Relaxed structures: R3m InGaZnO4(11-20) on Pnnm RuSb2(010)

2 cells of InGaZnO4(11-20) on 5 of RuSb2(010), with [1-10-1] along [10-2]; the film is strained by +0.9% and −3.9% in the plane and +1.5% along its normal. The learned potential PET-MAD placed the film on the substrate, for up to three pairs of terminations. DFT then relaxed up to 6 Å on each side of the interface, with the rest of the substrate held and the rest of the film rigid, and the same atoms of each slab alone.

The interface (22 Ga, 22 In, 88 O, 35 Ru, 70 Sb and 22 Zn atoms), relaxed in r2SCAN+rVV10:
259
Lattice="-6.4025 5.9599 0 -9.6037 -5.9599 0 0 0 56" pbc="T T F"
Sb -11.205 -1.86 7.618
Sb -8.004 -1.86 7.618
Sb -4.803 -1.86 7.618
Sb -8.004 4.1 7.618
Sb -4.803 4.1 7.618
Ru -12.804 -0.085 8.756
Ru -9.602 -0.085 8.756
Ru -6.401 -0.085 8.756
Ru -3.2 -0.085 8.756
Ru -6.401 5.875 8.756
Sb -11.202 -4.083 9.533
Sb -8 -4.083 9.533
Sb -11.202 1.877 9.533
Sb -8 1.877 9.533
Sb -4.799 1.877 9.533
Sb -12.807 -1.098 11.06
Sb -9.605 -1.098 11.06
Sb -6.404 -1.098 11.06
Sb -3.203 -1.098 11.06
Sb -6.404 4.862 11.06
Ru -11.207 -2.99 11.975
Ru -8.006 -2.99 11.975
Ru -11.207 2.97 11.975
Ru -8.006 2.97 11.975
Ru -4.805 2.97 11.975
Sb -9.604 -4.875 12.927
Sb -12.805 1.085 12.927
Sb -9.604 1.085 12.927
Sb -6.403 1.085 12.927
Sb -3.201 1.085 12.927
Sb -11.204 -1.895 14.379
Sb -8.003 -1.895 14.379
Sb -4.802 -1.895 14.379
Sb -8.003 4.065 14.379
Sb -4.802 4.065 14.379
Ru -12.805 0 15.327
Ru -9.604 0 15.327
Ru -6.403 0 15.327
Ru -3.201 0 15.327
Ru 0 0 15.327
Sb -11.204 -4.065 16.275
Sb -8.003 -4.065 16.275
Sb -11.204 1.895 16.275
Sb -8.003 1.895 16.275
Sb -4.802 1.895 16.275
Sb -12.805 -1.085 17.727
Sb -9.604 -1.085 17.727
Sb -6.403 -1.085 17.727
Sb -3.201 -1.085 17.727
Sb -6.402 4.875 17.727
Ru -11.204 -2.98 18.675
Ru -8.003 -2.98 18.675
Ru -4.802 -2.98 18.675
Ru -8.003 2.98 18.675
Ru -4.802 2.98 18.675
Sb -9.604 -4.875 19.623
Sb -12.805 1.085 19.623
Sb -9.604 1.085 19.623
Sb -6.403 1.085 19.623
Sb -3.201 1.085 19.623
Sb -11.204 -1.895 21.075
Sb -8.003 -1.895 21.075
Sb -4.802 -1.895 21.075
Sb -8.003 4.065 21.075
Sb -4.802 4.065 21.075
Ru -12.805 0 22.023
Ru -9.604 0 22.023
Ru -6.403 0 22.023
Ru -3.201 0 22.023
Ru 0 0 22.023
Sb -11.204 -4.065 22.971
Sb -8.003 -4.065 22.971
Sb -11.204 1.895 22.971
Sb -8.003 1.895 22.971
Sb -4.802 1.895 22.971
Sb -12.805 -1.085 24.424
Sb -9.604 -1.085 24.424
Sb -6.403 -1.085 24.424
Sb -3.201 -1.085 24.424
Sb -6.402 4.875 24.424
Ru -7.99 3 25.349
Ru -8.029 -2.975 25.381
Ru -11.223 -2.944 25.422
Ru -11.207 2.969 25.395
Ru -4.823 2.989 25.359
Sb -3.22 1.086 26.249
Sb -9.641 -4.845 26.346
Sb -12.854 1.099 26.295
Sb -9.553 1.094 26.306
Sb -6.413 1.071 26.317
Sb -7.964 -1.834 27.747
Sb -8.015 4.081 27.745
Sb -4.889 4.208 27.67
Sb -4.813 -1.904 27.808
Sb -11.25 -1.534 27.823
Ru -3.216 0.044 28.582
Ru -6.368 0.039 28.709
Ru -13.172 0.121 28.676
Ru -9.309 0.057 28.697
Ru -0.149 0.117 28.766
Sb -4.827 1.952 29.247
Sb -11.348 -3.903 29.291
Sb -11.201 1.613 29.378
Sb -8.104 -3.985 29.573
Sb -7.996 1.973 29.668
O -6.495 -0.546 31.058
O -11.553 -3.803 31.321
In -9.414 -0.822 31.294
Zn -13.022 -0.059 31.261
O -11.212 2.372 31.257
O -6.468 5.075 31.297
O -7.675 -3.205 31.436
Ga -6.027 -2.209 31.549
O -2.807 -0.592 31.576
Ga -1.281 0.432 31.695
Zn -7.912 3.618 31.68
In -4.559 2.204 31.819
O -11.447 -0.866 31.868
O -6.56 2.38 32.28
O -13.769 0.491 33.039
O -9.417 -2.268 33.127
O -9.004 0.403 33.072
Zn -10.289 1.891 33.124
Zn -5.511 4.948 33.134
Ga -8.43 -3.883 33.152
In -11.563 -2.402 33.236
O -5.32 -1.909 33.247
Ga -3.647 -0.955 33.224
In -6.856 0.536 33.158
O -10.047 -4.919 33.268
O -4.632 0.685 33.265
O -9.041 3.378 33.306
O -4.113 3.536 33.328
In -9.272 -0.921 34.849
O -7.113 -0.844 34.848
Zn -12.702 0.435 34.791
O -11.328 1.888 34.816
O -6.516 4.869 34.837
O -11.88 -3.808 34.861
O -7.633 -3.511 34.859
Ga -6.044 -2.467 34.896
O -11.424 -1.047 34.939
O -2.829 -0.471 34.904
Ga -1.23 0.521 34.914
In -4.481 2.039 34.933
Zn -7.848 3.372 34.872
O -6.633 1.872 34.969
O -10.03 -4.974 36.553
Ga -8.419 -3.95 36.552
In -11.67 -2.459 36.553
O -9.488 -2.346 36.552
O -5.228 -1.994 36.553
Ga -3.617 -0.97 36.552
O -13.716 0.402 36.552
O -9.049 0.394 36.553
In -6.868 0.522 36.553
O -4.686 0.634 36.552
Zn -10.267 1.923 36.552
O -8.914 3.382 36.552
O -4.247 3.374 36.553
Zn -5.465 4.903 36.552
O -7.629 -3.484 38.233
Ga -6.018 -2.46 38.232
O -11.45 -1.096 38.233
In -9.269 -0.969 38.233
O -7.087 -0.856 38.233
O -2.827 -0.504 38.233
Zn -12.668 0.434 38.233
Ga -1.216 0.52 38.232
O -11.315 1.892 38.233
O -6.648 1.884 38.233
In -4.468 2.011 38.233
O -2.285 2.124 38.233
Zn -7.866 3.413 38.233
O -6.513 4.872 38.233
O -10.03 -4.974 39.913
Ga -8.419 -3.95 39.913
In -11.67 -2.459 39.913
O -9.488 -2.346 39.913
O -5.228 -1.994 39.913
Ga -3.617 -0.97 39.913
O -13.716 0.402 39.913
O -9.049 0.394 39.913
In -6.868 0.522 39.913
O -4.686 0.634 39.913
Zn -10.267 1.923 39.913
O -8.914 3.382 39.913
O -4.247 3.374 39.913
Zn -5.465 4.903 39.913
O -7.629 -3.484 41.594
Ga -6.018 -2.46 41.593
O -11.45 -1.096 41.594
In -9.269 -0.969 41.594
O -7.087 -0.856 41.593
O -2.827 -0.504 41.594
Zn -12.668 0.434 41.593
Ga -1.216 0.52 41.593
O -11.315 1.892 41.593
O -6.648 1.884 41.594
In -4.468 2.011 41.594
O -2.285 2.124 41.593
Zn -7.866 3.413 41.593
O -6.513 4.872 41.593
O -10.03 -4.974 43.274
Ga -8.419 -3.95 43.273
In -11.67 -2.459 43.274
O -9.488 -2.346 43.274
O -5.228 -1.994 43.274
Ga -3.617 -0.97 43.273
O -13.716 0.402 43.274
O -9.049 0.394 43.274
In -6.868 0.522 43.274
O -4.686 0.634 43.274
Zn -10.267 1.923 43.274
O -8.914 3.382 43.274
O -4.247 3.374 43.274
Zn -5.465 4.903 43.274
O -7.565 -3.576 44.948
Ga -6.023 -2.464 44.925
In -9.31 -0.901 44.927
O -2.764 -0.596 44.948
Zn -12.663 0.471 44.942
Ga -1.221 0.516 44.925
In -4.509 2.079 44.927
Zn -7.861 3.451 44.942
O -11.489 -1.082 44.951
O -7.119 -0.867 44.952
O -11.251 1.883 45
O -6.687 1.898 44.951
O -2.317 2.113 44.952
O -6.449 4.862 45
O -9.525 -2.405 46.388
O -4.724 0.575 46.388
O -10.041 -4.989 46.57
Ga -8.437 -3.991 46.621
O -5.239 -2.009 46.57
Ga -3.635 -1.011 46.621
In -11.644 -2.466 46.683
O -13.645 0.409 46.747
O -9.002 0.402 46.698
In -6.842 0.514 46.683
O -8.843 3.389 46.747
O -4.2 3.381 46.698
Zn -10.234 1.965 46.752
Zn -5.432 4.945 46.752
Zn -12.215 0.419 48.045
Zn -7.413 3.399 48.045
Ga -6.218 -2.511 48.148
In -9.05 -1.281 48.147
Ga -1.416 0.469 48.148
In -4.248 1.699 48.147
O -7.931 -3.274 48.262
O -11.111 -1.074 48.272
O -3.129 -0.293 48.262
O -6.309 1.906 48.272
O -11.806 -3.823 48.411
O -7.004 -0.843 48.411
O -11.418 2.092 48.423
O -6.616 5.072 48.423

The strained slab of R3m InGaZnO4(11-20) alone (22 Ga, 22 In, 88 O and 22 Zn atoms), relaxed in r2SCAN+rVV10:
154
Lattice="-6.4025 5.9599 0 -9.6037 -5.9599 0 0 0 30.24" pbc="T T F"
O -11.91 -3.778 6.628
O -7.108 -0.798 6.628
O -11.53 2.132 6.613
O -6.729 5.112 6.613
O -8.026 -3.231 6.778
O -11.218 -1.028 6.758
O -3.224 -0.251 6.778
O -6.416 1.952 6.757
Ga -6.323 -2.463 6.885
In -9.159 -1.236 6.888
Ga -1.521 0.517 6.885
In -4.357 1.744 6.888
Zn -12.328 0.458 6.987
Zn -7.527 3.438 6.987
O -13.757 0.448 8.291
O -9.109 0.439 8.328
Zn -10.339 1.997 8.281
O -8.955 3.427 8.291
O -4.307 3.42 8.328
Zn -5.537 4.977 8.281
Ga -8.543 -3.948 8.412
In -11.753 -2.42 8.353
Ga -3.742 -0.969 8.412
In -6.951 0.56 8.353
O -10.147 -4.942 8.462
O -5.345 -1.962 8.462
O -9.629 -2.359 8.638
O -4.827 0.621 8.638
O -11.361 1.926 10.032
O -6.559 4.906 10.032
O -7.674 -3.53 10.084
Ga -6.13 -2.422 10.105
O -11.593 -1.042 10.081
In -9.419 -0.856 10.106
O -7.226 -0.825 10.078
O -2.873 -0.55 10.084
Zn -12.768 0.507 10.089
Ga -1.328 0.558 10.105
O -6.791 1.938 10.081
In -4.617 2.124 10.106
O -2.424 2.155 10.078
Zn -7.966 3.487 10.089
O -10.136 -4.933 11.759
Ga -8.525 -3.909 11.758
In -11.776 -2.417 11.759
O -9.594 -2.305 11.758
O -5.334 -1.953 11.759
Ga -3.723 -0.929 11.758
O -13.822 0.444 11.758
O -9.155 0.435 11.759
In -6.975 0.563 11.759
O -4.792 0.675 11.758
Zn -10.373 1.965 11.758
O -9.02 3.424 11.758
O -4.353 3.415 11.759
Zn -5.571 4.945 11.758
O -7.735 -3.443 13.439
Ga -6.124 -2.419 13.438
O -11.556 -1.055 13.439
In -9.375 -0.927 13.439
O -7.193 -0.815 13.438
O -2.933 -0.463 13.439
Zn -12.774 0.475 13.438
Ga -1.322 0.561 13.438
O -11.421 1.934 13.439
O -6.754 1.925 13.439
In -4.574 2.053 13.439
O -2.391 2.165 13.438
Zn -7.972 3.455 13.438
O -6.619 4.914 13.439
O -10.136 -4.933 15.119
Ga -8.525 -3.909 15.119
In -11.776 -2.417 15.119
O -9.594 -2.305 15.119
O -5.334 -1.953 15.119
Ga -3.723 -0.929 15.119
O -13.822 0.444 15.119
O -9.155 0.435 15.119
In -6.975 0.563 15.119
O -4.792 0.675 15.119
Zn -10.373 1.965 15.119
O -9.02 3.424 15.119
O -4.353 3.415 15.119
Zn -5.571 4.945 15.119
O -7.735 -3.443 16.8
Ga -6.124 -2.419 16.799
O -11.556 -1.055 16.8
In -9.375 -0.927 16.8
O -7.193 -0.815 16.799
O -2.933 -0.463 16.8
Zn -12.774 0.475 16.799
Ga -1.322 0.561 16.799
O -11.421 1.934 16.799
O -6.754 1.925 16.8
In -4.574 2.053 16.8
O -2.391 2.165 16.799
Zn -7.972 3.455 16.799
O -6.619 4.914 16.799
O -10.136 -4.933 18.48
Ga -8.525 -3.909 18.479
In -11.776 -2.417 18.48
O -9.594 -2.305 18.48
O -5.334 -1.953 18.48
Ga -3.723 -0.929 18.479
O -13.822 0.444 18.48
O -9.155 0.435 18.48
In -6.975 0.563 18.48
O -4.792 0.675 18.48
Zn -10.373 1.965 18.48
O -9.02 3.424 18.48
O -4.353 3.415 18.48
Zn -5.571 4.945 18.48
Ga -6.129 -2.422 20.131
In -9.416 -0.859 20.133
Zn -12.769 0.513 20.148
Ga -1.327 0.558 20.131
In -4.615 2.121 20.133
Zn -7.968 3.493 20.148
O -7.672 -3.534 20.154
O -11.595 -1.041 20.157
O -7.225 -0.826 20.158
O -2.87 -0.554 20.154
O -11.357 1.924 20.206
O -6.793 1.939 20.157
O -2.423 2.154 20.158
O -6.555 4.904 20.206
O -9.632 -2.363 21.594
O -4.83 0.617 21.594
O -10.147 -4.947 21.776
Ga -8.543 -3.949 21.827
O -5.345 -1.967 21.776
Ga -3.741 -0.969 21.827
In -11.75 -2.424 21.889
O -9.108 0.443 21.904
In -6.948 0.556 21.889
O -4.306 3.423 21.904
O -13.751 0.451 21.953
Zn -10.34 2.006 21.958
O -8.949 3.431 21.953
Zn -5.538 4.986 21.958
Zn -12.321 0.46 23.251
Zn -7.519 3.44 23.251
Ga -6.324 -2.469 23.354
In -9.156 -1.239 23.353
Ga -1.522 0.511 23.354
In -4.354 1.741 23.353
O -8.037 -3.232 23.468
O -11.217 -1.032 23.478
O -3.235 -0.252 23.468
O -6.415 1.948 23.478
O -11.912 -3.782 23.617
O -7.11 -0.802 23.617
O -11.524 2.134 23.629
O -6.722 5.114 23.629
